Relaxed structures from a DFT study of these cases:
- a bilayer of α-In2Se3 (fourfold side down) on α-In2Se3 (fourfold side up) in AcBbA BcCaB stacking; at -2% biaxial strain, sites lettered from the bottom, anions in capitals
- a bilayer of α-In2Se3 (fourfold side down) on α-In2Se3 (fourfold side up) midway between AcBbA BcCaB and AcBbA CaAbC stacking; at -2% biaxial strain, sites lettered from the bottom, anions in capitals
- a bilayer of α-In2Se3 (fourfold side down) on α-In2Se3 (fourfold side up) in AcBbA AbBcA stacking; at -2% biaxial strain, sites lettered from the bottom, anions in capitals
- a bilayer of α-In2Se3 (fourfold side down) on α-In2Se3 (fourfold side up) sliding from AcBbA BcCaB to AcBbA CaAbC stacking; at -2% biaxial strain, sites lettered from the bottom, anions in capitals
- a bilayer of α-In2Se3 (fourfold side down) on α-In2Se3 (fourfold side up) with its upper layer shifted 5/12 of the cell's long diagonal from AcBbA AbBcA stacking; at -2% biaxial strain, sites lettered from the bottom, anions in capitals

They can include metastable forms, forms that only their symmetry keeps from distorting, and reference structures, such as a clean host or a free molecule. Many lattices were held, and may come from another functional.

A free-standing sheet (4 In and 6 Se atoms), relaxed in r2SCAN+rVV10:
10
Lattice="3.4183 -1.9736 0 3.4183 1.9736 0 0 0 31" pbc="T T F"
Se 0 0 6.699
In 4.558 0 8.049
Se 2.279 0 9.76
In 2.279 0 12.265
Se 0 0 13.556
Se 0 0 17.444
In 2.279 0 18.735
Se 2.279 0 21.24
In 4.558 0 22.951
Se 0 0 24.301

A free-standing sheet (4 In and 6 Se atoms), relaxed in r2SCAN+rVV10 with the layers' lateral shift held:
10
Lattice="3.4183 -1.9736 0 3.4183 1.9736 0 0 0 31" pbc="T T F"
Se 0.974 0 7.309
In 5.572 0 8.648
Se 2.843 0 10.547
In 0.992 0 12.471
Se 5.572 0 13.801
Se 1.104 0 16.957
In 3.382 0 18.245
Se 3.435 0 20.751
In 5.726 0 22.46
Se 1.167 0 23.812

A free-standing sheet (4 In and 6 Se atoms), relaxed in r2SCAN+rVV10:
10
Lattice="3.4183 -1.9736 0 3.4183 1.9736 0 0 0 31" pbc="T T F"
Se 0 0 7.059
In 4.558 0 8.409
Se 2.279 0 10.119
In 2.279 0 12.625
Se 0 0 13.915
Se 2.279 0 17.086
In 4.558 0 18.375
Se 4.558 0 20.88
In 0 0 22.591
Se 2.279 0 23.941

A free-standing sheet (4 In and 6 Se atoms), relaxed in r2SCAN+rVV10 with the layers' lateral shift held:
10
Lattice="3.4183 -1.9736 0 3.4183 1.9736 0 0 0 31" pbc="T T F"
Se 6.777 0 7.037
In 4.496 0 8.388
Se 2.244 0 10.099
In 2.359 0 12.602
Se 0.076 0 13.892
Se 2.784 0 17.108
In 5.063 0 18.398
Se 5.156 0 20.901
In 0.621 0 22.612
Se 2.898 0 23.963

A free-standing sheet (4 In and 6 Se atoms), relaxed in r2SCAN+rVV10 with the layers' lateral shift held:
10
Lattice="3.4183 -1.9736 0 3.4183 1.9736 0 0 0 31" pbc="T T F"
Se 6.831 0 6.995
In 4.552 0 8.345
Se 2.273 0 10.056
In 2.289 0 12.561
Se 0.007 0 13.852
Se 3.425 0 17.148
In 5.707 0 18.439
Se 5.692 0 20.944
In 1.134 0 22.655
Se 3.413 0 24.005

A free-standing sheet (4 In and 6 Se atoms), relaxed in rev-vdW-DF2:
10
Lattice="3.4429 -1.9877 0 3.4429 1.9877 0 0 0 32" pbc="T T F"
Se 0 0 7.177
In 4.591 0 8.549
Se 2.295 0 10.257
In 2.295 0 12.792
Se 0 0 14.107
Se 0 0 17.893
In 2.295 0 19.208
Se 2.295 0 21.743
In 4.591 0 23.451
Se 0 0 24.823

A free-standing sheet (4 In and 6 Se atoms), relaxed in rev-vdW-DF2 with the layers' lateral shift held:
10
Lattice="3.4429 -1.9877 0 3.4429 1.9877 0 0 0 32" pbc="T T F"
Se 0.982 0 7.812
In 5.61 0 9.171
Se 2.89 0 11.078
In 0.985 0 12.993
Se 5.599 0 14.354
Se 1.107 0 17.391
In 3.402 0 18.698
Se 3.462 0 21.238
In 5.77 0 22.943
Se 1.178 0 24.322

A free-standing sheet (4 In and 6 Se atoms), relaxed in rev-vdW-DF2:
10
Lattice="3.4429 -1.9877 0 3.4429 1.9877 0 0 0 32" pbc="T T F"
Se 0 0 7.529
In 4.591 0 8.901
Se 2.295 0 10.61
In 2.295 0 13.146
Se 0 0 14.461
Se 2.295 0 17.541
In 4.591 0 18.854
Se 4.591 0 21.39
In 0 0 23.099
Se 2.295 0 24.471

A free-standing sheet (4 In and 6 Se atoms), relaxed in rev-vdW-DF2 with the layers' lateral shift held:
10
Lattice="3.4429 -1.9877 0 3.4429 1.9877 0 0 0 32" pbc="T T F"
Se 6.821 0 7.511
In 4.523 0 8.883
Se 2.256 0 10.593
In 2.383 0 13.125
Se 0.084 0 14.44
Se 2.802 0 17.56
In 5.099 0 18.874
Se 5.193 0 21.408
In 0.626 0 23.117
Se 2.919 0 24.489

A free-standing sheet (4 In and 6 Se atoms), relaxed in rev-vdW-DF2 with the layers' lateral shift held:
10
Lattice="3.4429 -1.9877 0 3.4429 1.9877 0 0 0 32" pbc="T T F"
Se 6.869 0 7.476
In 4.573 0 8.849
Se 2.282 0 10.557
In 2.321 0 13.092
Se 0.022 0 14.406
Se 3.465 0 17.594
In 5.764 0 18.908
Se 5.725 0 21.443
In 1.13 0 23.151
Se 3.426 0 24.524

A free-standing sheet (4 In and 6 Se atoms), relaxed in optB86b-vdW:
10
Lattice="3.4349 -1.9831 0 3.4349 1.9831 0 0 0 32" pbc="T T F"
Se 0 0 7.177
In 4.58 0 8.551
Se 2.29 0 10.26
In 2.29 0 12.792
Se 0 0 14.111
Se 0 0 17.889
In 2.29 0 19.208
Se 2.29 0 21.74
In 4.58 0 23.449
Se 0 0 24.823

A free-standing sheet (4 In and 6 Se atoms), relaxed in optB86b-vdW with the layers' lateral shift held:
10
Lattice="3.4349 -1.9831 0 3.4349 1.9831 0 0 0 32" pbc="T T F"
Se 0.981 0 7.812
In 5.596 0 9.173
Se 2.896 0 11.078
In 0.977 0 12.986
Se 5.58 0 14.35
Se 1.103 0 17.391
In 3.393 0 18.701
Se 3.453 0 21.24
In 5.758 0 22.944
Se 1.177 0 24.326

A free-standing sheet (4 In and 6 Se atoms), relaxed in optB86b-vdW:
10
Lattice="3.4349 -1.9831 0 3.4349 1.9831 0 0 0 32" pbc="T T F"
Se 0 0 7.527
In 4.58 0 8.902
Se 2.29 0 10.611
In 2.29 0 13.144
Se 0 0 14.462
Se 2.29 0 17.539
In 4.58 0 18.856
Se 4.58 0 21.389
In 0 0 23.098
Se 2.29 0 24.472

A free-standing sheet (4 In and 6 Se atoms), relaxed in optB86b-vdW with the layers' lateral shift held:
10
Lattice="3.4349 -1.9831 0 3.4349 1.9831 0 0 0 32" pbc="T T F"
Se 6.801 0 7.51
In 4.508 0 8.885
Se 2.248 0 10.595
In 2.383 0 13.125
Se 0.09 0 14.443
Se 2.786 0 17.557
In 5.077 0 18.874
Se 5.187 0 21.405
In 0.632 0 23.115
Se 2.92 0 24.489

A free-standing sheet (4 In and 6 Se atoms), relaxed in optB86b-vdW with the layers' lateral shift held:
10
Lattice="3.4349 -1.9831 0 3.4349 1.9831 0 0 0 32" pbc="T T F"
Se 6.852 0 7.472
In 4.561 0 8.847
Se 2.276 0 10.556
In 2.317 0 13.088
Se 0.023 0 14.405
Se 3.458 0 17.595
In 5.752 0 18.912
Se 5.711 0 21.444
In 1.126 0 23.153
Se 3.417 0 24.528

A free-standing sheet (4 In and 6 Se atoms), relaxed in LDA:
10
Lattice="3.3792 -1.951 0 3.3792 1.951 0 0 0 31" pbc="T T F"
Se 0 0 6.818
In 4.506 0 8.17
Se 2.253 0 9.843
In 2.253 0 12.338
Se 0 0 13.634
Se 0 0 17.366
In 2.253 0 18.662
Se 2.253 0 21.157
In 4.506 0 22.83
Se 0 0 24.182

A free-standing sheet (4 In and 6 Se atoms), relaxed in LDA with the layers' lateral shift held:
10
Lattice="3.3792 -1.951 0 3.3792 1.951 0 0 0 31" pbc="T T F"
Se 0.969 0 7.52
In 5.504 0 8.857
Se 2.887 0 10.724
In 0.943 0 12.573
Se 5.467 0 13.925
Se 1.087 0 16.809
In 3.34 0 18.095
Se 3.397 0 20.6
In 5.663 0 22.266
Se 1.156 0 23.63

A free-standing sheet (4 In and 6 Se atoms), relaxed in LDA:
10
Lattice="3.3792 -1.951 0 3.3792 1.951 0 0 0 31" pbc="T T F"
Se 0 0 7.217
In 4.506 0 8.569
Se 2.253 0 10.242
In 2.253 0 12.737
Se 0 0 14.035
Se 2.253 0 16.966
In 4.506 0 18.262
Se 4.506 0 20.758
In 0 0 22.431
Se 2.253 0 23.783

A free-standing sheet (4 In and 6 Se atoms), relaxed in LDA with the layers' lateral shift held:
10
Lattice="3.3792 -1.951 0 3.3792 1.951 0 0 0 31" pbc="T T F"
Se 6.703 0 7.189
In 4.447 0 8.541
Se 2.217 0 10.215
In 2.329 0 12.707
Se 0.074 0 14.004
Se 2.763 0 16.996
In 5.019 0 18.292
Se 5.092 0 20.786
In 0.604 0 22.459
Se 2.855 0 23.811

A free-standing sheet (4 In and 6 Se atoms), relaxed in LDA with the layers' lateral shift held:
10
Lattice="3.3792 -1.951 0 3.3792 1.951 0 0 0 31" pbc="T T F"
Se 6.753 0 7.144
In 4.5 0 8.496
Se 2.247 0 10.169
In 2.263 0 12.664
Se 0.007 0 13.961
Se 3.386 0 17.039
In 5.642 0 18.336
Se 5.626 0 20.831
In 1.121 0 22.504
Se 3.374 0 23.856

A free-standing sheet (4 In and 6 Se atoms), relaxed in r2SCAN+rVV10 with the layers' lateral shift held:
10
Lattice="3.4183 -1.9736 0 3.4183 1.9736 0 0 0 31" pbc="T T F"
Se 3.399 1.873 6.983
In 4.537 -0.106 8.334
Se 2.264 -0.059 10.047
In 2.308 0.135 12.545
Se 3.445 -1.843 13.836
Se 3.445 0.362 17.164
In 5.727 0.358 18.455
Se 5.682 0.552 20.953
In 1.118 0.599 22.666
Se 3.399 0.594 24.017
